Relaxed surfaces of Zr5In3 (P63/mcm)

Miller indices refer to the conventional cell with roughly a = 8.5 Å, c = 5.9 Å. A slab's termination, or an adsorbate's site, needn't be the most stable one. Unless it was free, the lattice is the bulk crystal's, which may come from another functional.

A (21-31) slab (36 In and 60 Zr atoms), relaxed in r2SCAN:
96
Lattice="10.3437 0 0 3.0781 14.137 0 0 0 29.392" pbc="T T F"
In 6.47 13.119 7.533
Zr 4.63 8.92 7.686
Zr 6.748 3.531 8.108
In 3.695 3.512 8.151
In 10.601 6.642 8.155
Zr 11.54 9.597 8.257
In 9.686 3.247 8.376
In 6.306 6.462 8.368
Zr 1.613 1.234 8.527
Zr 3.672 11.951 8.53
Zr 3.329 6.638 8.701
Zr 9.271 11.953 8.659
Zr 8.579 0.345 9.012
Zr 5.257 1.096 8.979
Zr 8.551 8.537 9.182
In 6.471 10.671 9.196
Zr 1.611 4.689 9.955
In 3.289 9.314 10.205
Zr 8.423 5.463 10.276
Zr 6.522 13.451 10.533
In 7.371 2.491 10.797
Zr 5.227 4.499 10.831
In 3.5 13.738 10.812
Zr 5.953 7.96 10.922
Zr 11.708 11.446 10.895
In 3.102 2.229 10.982
Zr 10.952 7.908 10.973
In 9.51 13.458 11.103
Zr 10.41 2.515 11.222
Zr 8.426 10.499 11.533
In 3.277 6.509 11.744
Zr 4.914 11.312 11.724
In 10.374 5.237 12.495
Zr 8.644 0.531 12.686
Zr 5.169 1.485 12.937
Zr 3.296 9.24 13.136
Zr 8.446 7.36 13.214
In 10.66 9.68 13.337
Zr 2.714 3.843 13.392
Zr 7.617 3.865 13.388
In 7.135 12.622 13.362
Zr 1.852 0.373 13.487
In 6.263 9.317 13.491
In 2.731 12.152 13.643
Zr 10.113 12.584 13.905
Zr 5.172 6.285 13.974
In 10.307 2.452 14.243
Zr 1.67 7.152 14.231
In 7.083 1.166 15.146
Zr 8.453 10.603 15.158
Zr 4.952 11.47 15.415
Zr 10.355 5.171 15.484
In 7.393 5.603 15.746
Zr 5.194 3.245 15.902
In 3.861 8.437 15.898
In 2.989 5.132 16.028
Zr 7.41 13.912 15.997
Zr 12.851 13.889 16
In 9.808 8.074 16.051
Zr 12.022 10.395 16.174
Zr 6.828 8.514 16.253
Zr 1.877 2.132 16.452
Zr 8.745 3.086 16.703
In 10.094 12.517 16.894
In 6.847 11.244 17.646
Zr 5.211 6.442 17.665
Zr 1.698 7.256 17.857
Zr 6.98 1.102 18.167
In 10.958 4.296 18.286
In 3.944 1.388 18.407
Zr 9.517 9.846 18.416
Zr 8.76 6.308 18.493
Zr 4.17 9.794 18.467
In 10.019 1.126 18.593
In 6.624 4.016 18.576
Zr 4.897 13.255 18.558
Zr 3.602 4.304 18.856
Zr 12.045 12.291 19.113
In 6.835 8.44 19.184
Zr 8.513 13.065 19.434
In 3.653 7.083 20.193
Zr 11.917 9.216 20.212
Zr 1.789 2.521 20.41
Zr 8.81 3.272 20.377
Zr 11.198 5.801 20.731
Zr 6.795 11.116 20.688
Zr 5.433 2.383 20.862
Zr 6.452 5.802 20.859
In 7.704 0.37 21.013
In 3.818 11.293 21.021
Zr 8.929 8.157 21.13
In 3.351 0.105 21.238
In 9.867 11.112 21.234
Zr 0.298 0.086 21.282
Zr 5.493 8.836 21.702
In 3.654 4.635 21.857

A (11-20) slab (36 In and 60 Zr atoms), relaxed in r2SCAN:
96
Lattice="11.684 0 0 0 14.785 0 0 0 27.5545" pbc="T T F"
In 4.818 2.835 7.737
In 10.66 2.835 7.737
In 4.818 11.95 7.737
In 10.66 11.95 7.737
Zr 5.174 0 8.533
Zr 11.016 0 8.533
In 4.177 7.393 8.488
In 10.019 7.393 8.488
Zr 1.774 1.72 8.637
Zr 7.616 1.72 8.637
Zr 1.774 13.065 8.637
Zr 7.616 13.065 8.637
Zr 3.04 4.703 9.316
Zr 8.882 4.703 9.316
Zr 3.04 10.082 9.316
Zr 8.882 10.082 9.316
Zr 0.02 5.073 9.494
Zr 5.862 5.073 9.494
Zr 0.02 9.712 9.494
Zr 5.862 9.712 9.494
In 1.732 7.393 10.336
In 7.574 7.393 10.336
Zr 4.416 1.869 10.633
Zr 10.258 1.869 10.633
Zr 4.416 12.916 10.633
Zr 10.258 12.916 10.633
In 1.469 3 11.227
In 7.311 3 11.227
In 1.469 11.785 11.227
In 7.311 11.785 11.227
Zr 1.315 0 11.336
Zr 7.157 0 11.336
Zr 4.575 7.393 11.721
Zr 10.417 7.393 11.721
In 4.394 4.529 12.078
In 10.236 4.529 12.078
In 4.394 10.256 12.078
In 10.236 10.256 12.078
Zr 1.517 5.698 12.763
Zr 7.359 5.698 12.763
Zr 1.517 9.087 12.763
Zr 7.359 9.087 12.763
In 4.347 0 12.948
In 10.189 0 12.948
Zr 0.001 2.482 13.777
Zr 2.922 2.503 13.777
Zr 5.843 2.482 13.777
Zr 8.764 2.503 13.777
Zr 0.001 12.303 13.777
Zr 2.922 12.282 13.777
Zr 5.843 12.303 13.777
Zr 8.764 12.282 13.777
In 1.498 0 14.606
In 7.34 0 14.606
Zr 4.328 5.698 14.791
Zr 10.17 5.698 14.791
Zr 4.328 9.087 14.791
Zr 10.17 9.087 14.791
In 1.451 4.529 15.477
In 7.293 4.529 15.477
In 1.451 10.256 15.477
In 7.293 10.256 15.477
Zr 1.269 7.393 15.834
Zr 7.111 7.393 15.834
Zr 4.53 0 16.219
Zr 10.372 0 16.219
In 4.376 3 16.327
In 10.218 3 16.327
In 4.376 11.785 16.327
In 10.218 11.785 16.327
Zr 1.429 1.869 16.922
Zr 7.271 1.869 16.922
Zr 1.429 12.916 16.922
Zr 7.271 12.916 16.922
In 4.113 7.393 17.218
In 9.955 7.393 17.218
Zr 5.825 5.073 18.06
Zr 11.667 5.073 18.06
Zr 5.825 9.712 18.06
Zr 11.667 9.712 18.06
Zr 2.805 4.703 18.239
Zr 8.647 4.703 18.239
Zr 2.805 10.082 18.239
Zr 8.647 10.082 18.239
Zr 4.071 1.72 18.917
Zr 9.913 1.72 18.917
Zr 4.071 13.065 18.917
Zr 9.913 13.065 18.917
Zr 0.671 0 19.022
Zr 6.513 0 19.022
In 1.668 7.393 19.066
In 7.51 7.393 19.066
In 1.027 2.835 19.817
In 6.869 2.835 19.817
In 1.027 11.95 19.817
In 6.869 11.95 19.817

A (10-10) slab (24 In and 40 Zr atoms, net moment 0.1 μB), relaxed in r2SCAN:
64
Lattice="10.3432 0 0 3.7445 9.6422 0 0 0 28.227" pbc="T T F"
In 8.151 0.27 7.429
In 9.249 4.561 7.429
In 4.852 5.091 7.429
In 5.949 9.382 7.429
Zr 5.177 0.003 7.98
Zr 3.528 2.415 7.978
Zr 1.878 4.824 7.98
Zr 10.572 7.236 7.978
Zr 10.374 1.791 8.723
Zr 7.028 3.041 8.726
Zr 7.075 6.612 8.723
Zr 3.729 7.862 8.726
Zr 7.872 0.079 10.36
In 5.076 1.704 10.445
In 1.98 3.123 10.45
Zr 9.522 4.745 10.363
Zr 4.573 4.9 10.36
In 12.12 6.525 10.445
In 9.024 7.944 10.45
Zr 6.223 9.566 10.363
Zr 10.358 1.78 12.191
Zr 7.033 3.043 12.197
Zr 7.059 6.602 12.191
Zr 3.734 7.864 12.197
Zr 5.169 0.011 12.925
Zr 3.532 2.401 12.925
Zr 12.213 4.832 12.925
Zr 10.576 7.222 12.925
In 8.125 0.249 13.302
In 9.263 4.569 13.31
In 4.825 5.07 13.302
In 5.964 9.39 13.31
In 5.748 2.162 14.925
In 1.31 2.663 14.917
In 12.792 6.983 14.925
In 8.354 7.485 14.917
Zr 10.34 0.01 15.302
Zr 8.704 2.4 15.302
Zr 7.041 4.831 15.302
Zr 5.404 7.222 15.302
Zr 3.514 0.631 16.036
Zr 3.54 4.189 16.03
Zr 10.558 5.452 16.036
Zr 10.583 9.01 16.03
In 8.797 0.707 17.782
In 8.593 4.109 17.777
In 5.497 5.528 17.782
In 5.293 8.93 17.777
Zr 6 2.332 17.867
Zr 1.051 2.487 17.864
Zr 13.044 7.153 17.867
Zr 8.095 7.308 17.864
Zr 3.498 0.62 19.504
Zr 3.545 4.191 19.501
Zr 10.542 5.441 19.504
Zr 10.589 9.012 19.501
Zr 8.695 2.408 20.247
Zr 7.045 4.818 20.249
Zr 5.396 7.229 20.247
Zr 3.745 9.639 20.249
In 5.721 2.141 20.798
In 1.324 2.671 20.798
In 12.765 6.962 20.798
In 8.368 7.492 20.798

A (10-12) slab (48 In and 80 Zr atoms), relaxed in r2SCAN with the first 56 atoms held:
128
Lattice="15.8948 0 0 -0.0031 17.0714 0 0 0 25.3072" pbc="T T F"
Zr 2.568 5.273 10.66
Zr 10.52 7.531 10.65
Zr 2.567 13.808 10.66
Zr 10.518 16.066 10.65
Zr 7.017 0.003 10.842
Zr 14.966 4.267 10.843
Zr 7.016 8.539 10.842
Zr 14.964 12.803 10.843
Zr 12.14 2.011 11.291
Zr 4.188 2.257 11.299
In 12.136 5.168 11.299
In 4.191 7.635 11.292
Zr 12.139 10.546 11.291
Zr 4.186 10.793 11.299
In 12.134 13.704 11.299
In 4.189 16.171 11.292
Zr 1.362 0 11.748
Zr 9.311 4.265 11.749
Zr 1.361 8.536 11.748
Zr 9.309 12.801 11.749
Zr 5.807 5.273 11.94
Zr 13.758 7.531 11.931
Zr 5.805 13.809 11.94
Zr 13.757 16.067 11.931
In 14.849 1.685 12.374
In 6.904 2.584 12.364
In 14.847 10.22 12.374
In 6.902 11.12 12.364
In 0.403 5.951 12.944
In 8.352 6.851 12.933
In 0.402 14.487 12.944
In 8.351 15.387 12.933
Zr 9.443 1.005 13.376
Zr 1.5 3.263 13.367
Zr 9.442 9.54 13.376
Zr 1.498 11.798 13.367
Zr 5.946 0 13.559
Zr 13.891 4.271 13.559
Zr 5.944 8.535 13.559
Zr 13.889 12.806 13.559
In 3.116 0.9 14.015
In 11.066 3.367 14.009
Zr 3.119 6.278 14.008
Zr 11.061 6.525 14.016
In 3.114 9.436 14.015
In 11.064 11.903 14.009
Zr 3.117 14.814 14.008
Zr 11.06 15.061 14.016
Zr 8.236 4.268 14.465
Zr 0.289 8.533 14.465
Zr 8.234 12.804 14.465
Zr 0.288 17.069 14.465
Zr 4.738 3.263 14.648
Zr 4.737 11.799 14.648
Zr 12.682 1.005 14.657
Zr 12.68 9.541 14.657
In 10.403 6.849 7.512
In 10.401 15.385 7.512
In 2.423 5.962 7.559
In 2.421 14.497 7.559
Zr 8.113 0.059 8.183
Zr 0.184 4.108 8.183
Zr 8.112 8.594 8.183
Zr 0.183 12.644 8.183
In 5.279 0.945 8.4
In 13.226 3.325 8.401
In 5.277 9.481 8.4
In 13.224 11.861 8.401
Zr 11.799 0.748 8.509
Zr 3.827 3.522 8.493
Zr 11.798 9.283 8.509
Zr 3.826 12.057 8.493
Zr 5.15 6.411 8.791
Zr 13.091 6.405 8.805
Zr 5.148 14.947 8.791
Zr 13.089 14.94 8.805
Zr 2.526 0.056 8.974
Zr 10.483 4.255 8.985
Zr 2.524 8.592 8.974
Zr 10.482 12.791 8.985
Zr 14.881 1.068 9.436
Zr 14.879 9.604 9.436
Zr 6.886 3.212 9.47
In 8.01 5.939 9.524
In 0.075 6.844 9.49
Zr 6.885 11.748 9.47
In 8.009 14.475 9.524
In 0.074 15.379 9.49
In 9.422 1.72 10.193
In 9.42 10.256 10.193
In 1.481 2.558 10.251
In 1.479 11.093 10.251
In 5.826 5.978 15.056
In 13.779 6.815 15.114
In 5.824 14.514 15.056
In 13.778 15.351 15.114
In 7.231 1.692 15.817
In 15.191 2.597 15.783
Zr 0.42 5.324 15.837
In 7.23 10.228 15.817
In 15.19 11.132 15.783
Zr 0.419 13.86 15.837
Zr 8.321 7.468 15.871
Zr 8.319 16.003 15.871
Zr 12.718 4.281 16.323
Zr 4.781 8.48 16.333
Zr 12.716 12.817 16.323
Zr 4.779 17.015 16.333
Zr 2.157 2.124 16.516
Zr 10.111 2.131 16.502
Zr 2.155 10.66 16.516
Zr 10.109 10.667 16.502
Zr 3.479 5.014 16.814
Zr 11.402 7.788 16.798
Zr 3.478 13.55 16.814
Zr 11.4 16.324 16.798
In 9.976 5.211 16.906
In 2.028 7.59 16.907
In 9.974 13.746 16.906
In 2.026 16.126 16.907
Zr 7.122 4.428 17.124
Zr 15.088 8.477 17.124
Zr 7.121 12.963 17.124
Zr 15.087 17.013 17.124
In 4.884 2.574 17.749
In 4.882 11.11 17.749
In 12.799 1.686 17.795
In 12.797 10.222 17.795

A (21-30) slab (48 In and 80 Zr atoms), relaxed in r2SCAN with the first 56 atoms held:
128
Lattice="11.684 0 0 5.8415 22.5843 0 0 0 27.7893" pbc="T T F"
Zr 5.842 16.135 11.567
Zr 8.763 16.132 11.567
Zr 11.684 16.135 11.567
Zr 14.605 16.132 11.567
Zr 7.309 6.073 11.678
Zr 13.151 6.073 11.678
Zr 1.466 0.287 11.839
Zr 7.308 0.287 11.839
In 7.299 8.999 11.909
In 13.141 8.999 11.909
In 7.296 13.543 11.983
In 13.138 13.543 11.983
In 4.389 5.817 13.013
In 10.231 5.817 13.013
In 4.386 10.361 13.087
In 10.228 10.361 13.087
Zr 10.219 19.072 13.157
Zr 16.061 19.072 13.157
Zr 4.376 13.286 13.318
Zr 10.218 13.286 13.318
Zr 2.922 3.228 13.429
Zr 5.843 3.224 13.428
Zr 8.764 3.228 13.429
Zr 11.685 3.224 13.428
In 7.299 17.79 13.6
In 13.141 17.79 13.6
Zr 10.219 22.491 13.815
Zr 16.061 22.491 13.815
Zr 7.308 11.387 13.975
Zr 13.15 11.387 13.975
In 4.386 16.088 14.189
In 10.228 16.088 14.189
Zr 2.922 8.066 14.36
Zr 5.843 8.07 14.361
Zr 8.764 8.066 14.36
Zr 11.685 8.07 14.361
Zr 7.309 20.592 14.472
Zr 13.151 20.592 14.472
Zr 7.308 14.806 14.633
Zr 13.15 14.806 14.633
In 1.458 0.933 14.702
In 7.3 0.933 14.702
In 1.455 5.477 14.777
In 7.297 5.477 14.777
In 10.231 20.335 15.806
In 16.073 20.335 15.806
In 4.386 2.295 15.881
In 10.228 2.295 15.881
Zr 4.378 11.006 15.95
Zr 10.22 11.006 15.95
Zr 4.377 5.22 16.111
Zr 10.219 5.22 16.111
Zr 5.843 17.743 16.222
Zr 8.764 17.746 16.223
Zr 11.685 17.743 16.222
Zr 14.606 17.746 16.223
In 6.221 3.562 7.862
In 12.063 3.562 7.862
Zr 3.311 2.351 8.441
Zr 9.153 2.351 8.441
In 4.583 9.493 8.415
In 10.425 9.493 8.415
Zr 5.368 6.574 8.469
Zr 11.21 6.574 8.469
Zr 2.385 5.673 8.912
Zr 8.227 5.673 8.912
Zr 5.923 0.779 8.992
Zr 11.765 0.779 8.992
Zr 7.503 8.599 9.051
Zr 13.345 8.599 9.051
In 8.681 22.059 9.122
In 14.523 22.059 9.122
In 4.322 13.846 10.208
In 10.164 13.846 10.208
In 10.315 18.416 10.182
In 16.157 18.416 10.182
Zr 4.625 4.404 10.447
Zr 10.467 4.404 10.447
Zr 2.985 11.13 10.445
Zr 8.827 11.13 10.445
Zr 5.807 11.256 10.596
Zr 11.649 11.256 10.596
In 1.581 3.173 10.715
In 7.423 3.173 10.715
Zr 4.32 7.953 11.005
Zr 10.162 7.953 11.005
Zr 10.645 21.177 11.138
Zr 16.487 21.177 11.138
Zr 7.589 19.704 11.229
Zr 13.431 19.704 11.229
In 4.315 1.543 11.332
In 10.157 1.543 11.332
In 7.37 9.75 16.458
In 13.212 9.75 16.458
Zr 4.097 14.174 16.56
Zr 9.939 14.174 16.56
Zr 6.882 12.701 16.652
Zr 12.724 12.701 16.652
Zr 1.523 3.34 16.784
Zr 7.365 3.34 16.784
In 4.263 8.121 17.074
In 10.105 8.121 17.074
Zr 0.037 0.038 17.193
Zr 5.879 0.038 17.193
Zr 2.859 0.164 17.345
Zr 8.701 0.164 17.345
Zr 7.061 6.889 17.342
Zr 12.903 6.889 17.342
In 7.213 15.462 17.608
In 13.055 15.462 17.608
In 7.363 20.032 17.582
In 13.205 20.032 17.582
Zr 4.183 2.695 18.739
Zr 10.025 2.695 18.739
In 8.846 11.819 18.667
In 14.688 11.819 18.667
Zr 5.763 10.514 18.798
Zr 11.605 10.514 18.798
Zr 3.458 5.621 18.877
Zr 9.3 5.621 18.877
Zr 6.318 4.72 19.32
Zr 12.16 4.72 19.32
Zr 2.533 8.942 19.348
Zr 8.374 8.942 19.348
In 1.261 1.8 19.374
In 7.103 1.8 19.374
In 5.465 7.731 19.927
In 11.307 7.731 19.927

A (10-11) slab (24 In and 40 Zr atoms), relaxed in r2SCAN:
64
Lattice="8.5344 0 0 -4.2666 9.4222 0 0 0 33.1938" pbc="T T F"
In 2.567 6.428 8.24
Zr -0.66 2.239 8.274
Zr 4.058 3.682 8.282
In 5.148 0.89 8.387
Zr 2.132 1.173 8.884
In -1.713 4.951 8.931
Zr -0.102 7.444 8.954
Zr 3.156 9.033 9.83
Zr 1.059 4.169 9.891
Zr 4.341 5.573 10.444
In -2.627 8.112 10.392
Zr 6.465 2.708 10.908
In 3.39 2.818 11.042
Zr -0.008 9.345 11.16
In 1.659 6.826 11.319
Zr 0.927 1.436 11.884
Zr -1.05 5.913 11.972
In 6.81 0.45 12.745
Zr 4.223 7.368 12.769
In 5.145 4.531 13.148
Zr 1.975 4.587 13.21
Zr 4.254 1.678 13.616
In -1.696 8.621 13.564
Zr -1.018 3.189 14.257
Zr 0.995 7.706 14.355
In 1.66 2.258 14.955
Zr 4.293 9.183 15.06
Zr -2.02 6.341 15.411
In 3.362 6.363 15.467
Zr 4.262 3.502 15.827
In 5.966 1 15.946
Zr 3.254 0.089 16.623
Zr 1.013 4.979 16.569
In -1.698 4.069 17.246
Zr 0.005 1.566 17.365
In -3.361 8.127 17.724
Zr 2.021 8.15 17.781
Zr 4.242 5.308 18.131
In 2.607 2.81 18.237
Zr -0.995 6.785 18.837
Zr 5.285 1.879 18.935
Zr 0.014 3.39 19.576
In 1.696 5.869 19.627
Zr 2.292 0.482 19.982
In 7.657 0.537 20.044
In 5.992 4.618 20.446
Zr 4.313 7.122 20.422
Zr 1.051 8.577 21.221
Zr 3.34 3.632 21.308
In -1.658 7.665 21.873
Zr 0.009 5.146 22.031
In 0.878 2.25 22.15
Zr 6.337 2.361 22.284
Zr 4.193 8.917 22.748
In 2.628 6.378 22.798
Zr 3.209 0.899 23.302
Zr 5.379 5.458 23.36
Zr 0.104 7.048 24.236
In 5.981 0.119 24.262
Zr 2.134 3.896 24.308
In -0.88 4.179 24.805
Zr 0.21 1.387 24.91
Zr 4.927 2.831 24.917
In -2.566 8.061 24.951

A (21-30) slab (48 In and 80 Zr atoms, net moment 3.7 μB), relaxed in r2SCAN with the first 60 atoms held:
128
Lattice="11.684 0 0 5.8415 22.5843 0 0 0 25.1447" pbc="T T F"
In 4.386 2.295 10.368
In 10.228 2.295 10.368
Zr 4.378 11.006 10.438
Zr 10.22 11.006 10.438
Zr 4.377 5.22 10.599
Zr 10.219 5.22 10.599
Zr 5.843 17.743 10.709
Zr 8.764 17.746 10.71
Zr 11.685 17.743 10.709
Zr 14.606 17.746 10.71
In 7.3 9.724 10.881
In 13.142 9.724 10.881
Zr 4.378 14.426 11.095
Zr 10.22 14.426 11.095
Zr 1.467 3.321 11.256
Zr 7.309 3.321 11.256
In 4.386 8.022 11.47
In 10.228 8.022 11.47
Zr 0.001 0.004 11.642
Zr 2.922 0 11.641
Zr 5.843 0.004 11.642
Zr 8.764 0 11.641
Zr 7.309 12.526 11.753
Zr 13.151 12.526 11.753
Zr 7.309 6.74 11.914
Zr 13.151 6.74 11.914
In 7.3 15.452 11.983
In 13.142 15.452 11.983
In 7.297 19.996 12.058
In 13.139 19.996 12.058
In 4.389 12.27 13.087
In 10.231 12.27 13.087
Zr 4.378 2.941 13.231
Zr 10.22 2.941 13.231
In 4.386 16.814 13.162
In 10.228 16.814 13.162
Zr 10.219 19.739 13.392
Zr 16.061 19.739 13.392
Zr 2.922 9.681 13.504
Zr 5.843 9.677 13.503
Zr 8.764 9.681 13.504
Zr 11.685 9.677 13.503
In 1.458 1.659 13.675
In 7.3 1.659 13.675
Zr 4.378 6.36 13.889
Zr 10.22 6.36 13.889
Zr 7.309 17.84 14.049
Zr 13.151 17.84 14.049
In 10.228 22.541 14.264
In 16.07 22.541 14.264
Zr 5.843 14.523 14.435
Zr 8.764 14.519 14.435
Zr 11.685 14.523 14.435
Zr 14.606 14.519 14.435
Zr 1.468 4.461 14.546
Zr 7.31 4.461 14.546
Zr 7.309 21.259 14.707
Zr 13.151 21.259 14.707
In 7.3 7.386 14.777
In 13.142 7.386 14.777
In 4.389 5.826 7.38
In 10.259 5.825 7.384
In 4.367 10.409 7.444
In 10.145 10.407 7.447
Zr 10.246 19.004 7.919
Zr 16.062 19.038 7.922
Zr 3.009 3.238 8
Zr 5.758 3.223 7.982
Zr 8.847 3.245 7.998
Zr 11.601 3.213 7.986
In 7.308 17.743 7.985
In 13.159 17.722 7.98
Zr 4.44 13.163 8.419
Zr 10.156 13.158 8.417
In 4.363 16.116 8.539
In 10.221 16.108 8.543
Zr 10.229 22.537 8.527
Zr 16.065 22.529 8.509
Zr 7.287 11.52 8.578
Zr 13.136 11.568 8.624
Zr 2.964 8.133 8.81
Zr 5.8 8.141 8.803
Zr 8.793 8.113 8.815
Zr 11.636 8.158 8.799
In 1.464 0.83 8.99
In 7.31 0.835 8.993
Zr 7.299 14.762 9.149
Zr 7.328 20.461 9.107
Zr 13.138 20.455 9.089
In 1.446 5.508 9.222
In 7.28 5.501 9.23
Zr 13.145 14.756 9.163
In 10.231 20.335 10.405
In 16.07 20.339 10.411
In 7.301 11.927 14.734
In 13.14 11.931 14.74
In 4.399 4.173 15.923
In 10.248 4.18 15.915
Zr 4.358 11.805 16.038
Zr 10.225 17.509 15.982
Zr 16.071 17.503 15.996
Zr 10.232 11.81 16.056
In 10.218 8.846 16.152
In 4.381 8.851 16.154
Zr 2.88 1.548 16.335
Zr 5.893 1.523 16.345
Zr 11.729 1.54 16.341
Zr 8.735 1.568 16.33
Zr 10.234 20.698 16.521
Zr 7.305 9.736 16.636
Zr 13.141 9.728 16.618
In 7.324 16.15 16.606
In 13.149 16.157 16.602
Zr 16.083 20.746 16.567
Zr 7.246 19.103 16.726
Zr 13.214 19.107 16.727
Zr 2.836 6.443 17.145
Zr 8.682 6.436 17.146
Zr 5.928 6.468 17.159
Zr 11.771 6.458 17.163
Zr 7.308 13.228 17.223
Zr 13.124 13.262 17.226
In 4.378 14.523 17.159
In 10.211 14.543 17.165
In 7.32 21.856 17.701
In 13.225 21.859 17.698
In 1.455 3.855 17.765
In 7.27 3.856 17.761

A (30-31) slab (36 In and 60 Zr atoms, net moment 3.9 μB), relaxed in r2SCAN:
96
Lattice="8.5344 0 0 -4.2653 19.0212 0 0 0 28.6217" pbc="T T F"
In 2.512 2.494 7.684
Zr -0.189 0.948 7.754
In 3.437 15.206 8.014
In -1.629 8.261 8.318
Zr -1.965 14.858 8.39
Zr -0.606 18.656 8.359
Zr -0.132 3.538 8.636
In 5.843 5.269 8.683
Zr -1.253 11.384 8.808
Zr 4.363 9.704 8.868
Zr 5.247 2.202 8.981
In -3.337 17.521 9.008
Zr 2.097 17.733 9.321
In 1.725 11.255 9.517
Zr 4.433 12.62 9.499
Zr -0.001 6.092 9.747
Zr 1.004 14.289 9.673
In 2.575 7.539 9.788
Zr 3.235 4.524 9.998
Zr 2.117 1.188 10.36
In 7.574 1.357 10.531
Zr 0.01 8.915 10.708
Zr -1.043 16.793 10.833
In -1.657 13.646 10.924
Zr 4.323 15.203 10.877
Zr 5.242 7.346 11.02
In 5.925 10.441 11.229
In 0.827 3.816 11.513
Zr 6.22 4.046 11.475
Zr 5.185 0.466 11.915
In 1.687 16.377 11.885
Zr 4.229 17.9 11.94
Zr 3.195 9.852 11.981
In 2.659 12.993 12.039
Zr 0.035 11.526 12.086
Zr 2.258 6.478 12.554
In -0.889 6.659 12.57
In -1.741 19.009 13.009
Zr 3.239 3.157 13.098
Zr 0.089 14.247 13.195
Zr -0.007 1.538 13.323
In -2.601 15.745 13.338
Zr 5.271 12.61 13.384
In 0.872 9.139 13.658
Zr 6.286 9.3 13.874
In 5.942 2.782 14.165
Zr 5.301 5.926 14.225
Zr -0.01 4.283 14.322
Zr 0.013 16.884 14.3
Zr 3.236 15.241 14.397
In 2.595 18.385 14.457
Zr 2.251 11.867 14.748
In -0.869 12.028 14.963
Zr 3.267 8.558 15.238
Zr 4.276 0.609 15.299
In 2.604 5.422 15.284
Zr -0.085 6.921 15.427
Zr -3.236 18.01 15.524
In 1.745 2.158 15.613
In 0.892 14.509 16.051
Zr -2.255 14.69 16.067
Zr -0.031 9.641 16.536
In 5.879 8.174 16.583
Zr 5.343 11.315 16.641
Zr 7.618 1.68 16.707
Zr 4.308 3.267 16.682
In 6.851 4.791 16.737
Zr 2.317 17.121 17.147
In -0.823 17.351 17.109
In 2.612 10.727 17.393
Zr 3.296 13.821 17.601
Zr 4.214 5.965 17.744
In 1.661 7.522 17.698
Zr 1.047 4.375 17.789
Zr -0.007 12.253 17.914
In 5.229 0.789 18.09
Zr 2.152 0.958 18.262
Zr -3.231 16.643 18.623
In -2.572 13.628 18.834
Zr -1 6.879 18.949
Zr 0.004 15.075 18.874
Zr 4.104 8.547 19.123
In -1.722 9.913 19.105
Zr 6.441 3.435 19.301
In 3.34 3.647 19.614
Zr 3.291 18.965 19.641
Zr 1.256 9.784 19.814
Zr 4.174 11.463 19.754
In 2.695 15.899 19.938
Zr 0.135 17.63 19.986
Zr 1.968 6.31 20.232
Zr 0.609 2.511 20.262
In 1.632 12.906 20.304
In 5.1 5.962 20.608
Zr 4.457 1.198 20.868
In -2.509 18.673 20.938

A (10-11) slab (24 In and 40 Zr atoms, net moment 6 μB), relaxed in r2SCAN:
64
Lattice="8.5344 0 0 -4.2666 9.4222 0 0 0 33.2087" pbc="T T F"
In -2.575 8.244 8.247
Zr 0.674 4.046 8.298
Zr 4.448 5.509 8.323
In 3.394 2.714 8.401
Zr 6.427 2.996 8.901
In 1.695 6.776 8.959
Zr 0.088 9.268 8.973
Zr 1.115 1.413 9.836
Zr -1.072 5.986 9.895
In 6.89 0.507 10.408
Zr 4.187 7.394 10.455
Zr 2.082 4.518 10.904
In 5.148 4.638 11.059
Zr 4.284 1.744 11.166
In -1.659 8.642 11.337
Zr -0.923 3.256 11.889
Zr 1.047 7.726 11.987
In 1.728 2.26 12.748
Zr 4.309 9.179 12.785
In 3.386 6.344 13.159
Zr -1.974 6.401 13.226
In 5.961 1.011 13.573
Zr 4.281 3.492 13.627
Zr 1.017 4.998 14.264
Zr 3.272 0.093 14.37
In -1.659 4.066 14.965
Zr -0.021 1.567 15.065
Zr 2.019 8.153 15.422
In -3.361 8.171 15.479
Zr 4.274 5.311 15.835
In 2.569 2.811 15.955
Zr 5.28 1.898 16.629
Zr -1.01 6.79 16.58
In 1.701 5.878 17.253
Zr -0.004 3.378 17.374
In 7.631 0.517 17.729
Zr 2.251 0.536 17.787
Zr 4.291 7.121 18.144
In 5.929 4.622 18.244
Zr 0.998 8.596 18.838
Zr 3.253 3.691 18.945
Zr -0.011 5.197 19.582
In -1.691 7.677 19.635
In 0.884 2.345 20.049
Zr 6.244 2.288 19.983
Zr 4.229 8.932 20.424
In 2.542 6.429 20.46
Zr 3.222 0.963 21.222
Zr 5.193 5.432 21.319
In 5.929 0.047 21.872
Zr -0.014 6.945 22.042
In -0.878 4.051 22.15
Zr 2.188 4.171 22.304
Zr 0.082 1.294 22.753
In -2.62 8.182 22.801
Zr 5.342 2.703 23.314
Zr 3.154 7.275 23.373
Zr -0.085 8.843 24.235
In 2.575 1.912 24.25
Zr -2.157 5.693 24.307
In 0.876 5.975 24.807
Zr -0.178 3.18 24.885
Zr 3.596 4.642 24.911
In 6.845 0.445 24.962
